Relaxed crystal structures

Sr2Ho3Te6 (C2/m), relaxed in r2SCAN:
{"group": "C2/m", "cell": {"a": 7.627, "b": 13.217, "c": 8.026, "beta": 108.56}, "sites": [["Sr", "4g", 0, 0.1663, 0], ["Ho", "2c", 0, 0, 0.5], ["Ho", "4h", 0, 0.3321, 0.5], ["Te", "4i", 0.2608, 0, 0.2717], ["Te", "8j", 0.2452, 0.1648, 0.7296]]}

Ac5SnTe4 (I4/m), relaxed in r2SCAN:
{"group": "I4/m", "cell": {"a": 10.683, "c": 6.737}, "sites": [["Ac", "2a", 0, 0, 0], ["Ac", "8h", 0.2081, 0.4012, 0], ["Sn", "2b", 0, 0, 0.5], ["Te", "8h", 0.0976, 0.6978, 0]]}

La5Bi4Te (Immm), relaxed in r2SCAN:
{"group": "Immm", "cell": {"a": 4.693, "b": 6.625, "c": 23.412}, "sites": [["La", "2a", 0, 0, 0], ["La", "4i", 0, 0, 0.2002], ["La", "4i", 0, 0, 0.3985], ["Bi", "4j", 0.5, 0, 0.0992], ["Bi", "4j", 0.5, 0, 0.3006], ["Te", "2d", 0.5, 0, 0.5]]}

Nd6RhTe5 (C2/m), relaxed in r2SCAN:
{"group": "C2/m", "cell": {"a": 7.796, "b": 13.418, "c": 7.746, "beta": 109.43}, "sites": [["Nd", "4i", 0.2222, 0, 0.7651], ["Nd", "8j", 0.2238, 0.15, 0.2253], ["Rh", "2a", 0, 0, 0], ["Te", "2d", 0, 0.5, 0.5], ["Te", "4g", 0, 0.3353, 0], ["Te", "4h", 0, 0.1785, 0.5]]}

Nd5Te6 (C2/m), relaxed in r2SCAN:
{"group": "C2/m", "cell": {"a": 7.75, "b": 13.404, "c": 7.755, "beta": 109.56}, "sites": [["Nd", "4g", 0, 0.1646, 0], ["Nd", "2c", 0, 0, 0.5], ["Nd", "4h", 0, 0.3331, 0.5], ["Te", "4i", 0.2568, 0, 0.2444], ["Te", "8j", 0.2559, 0.163, 0.755]]}
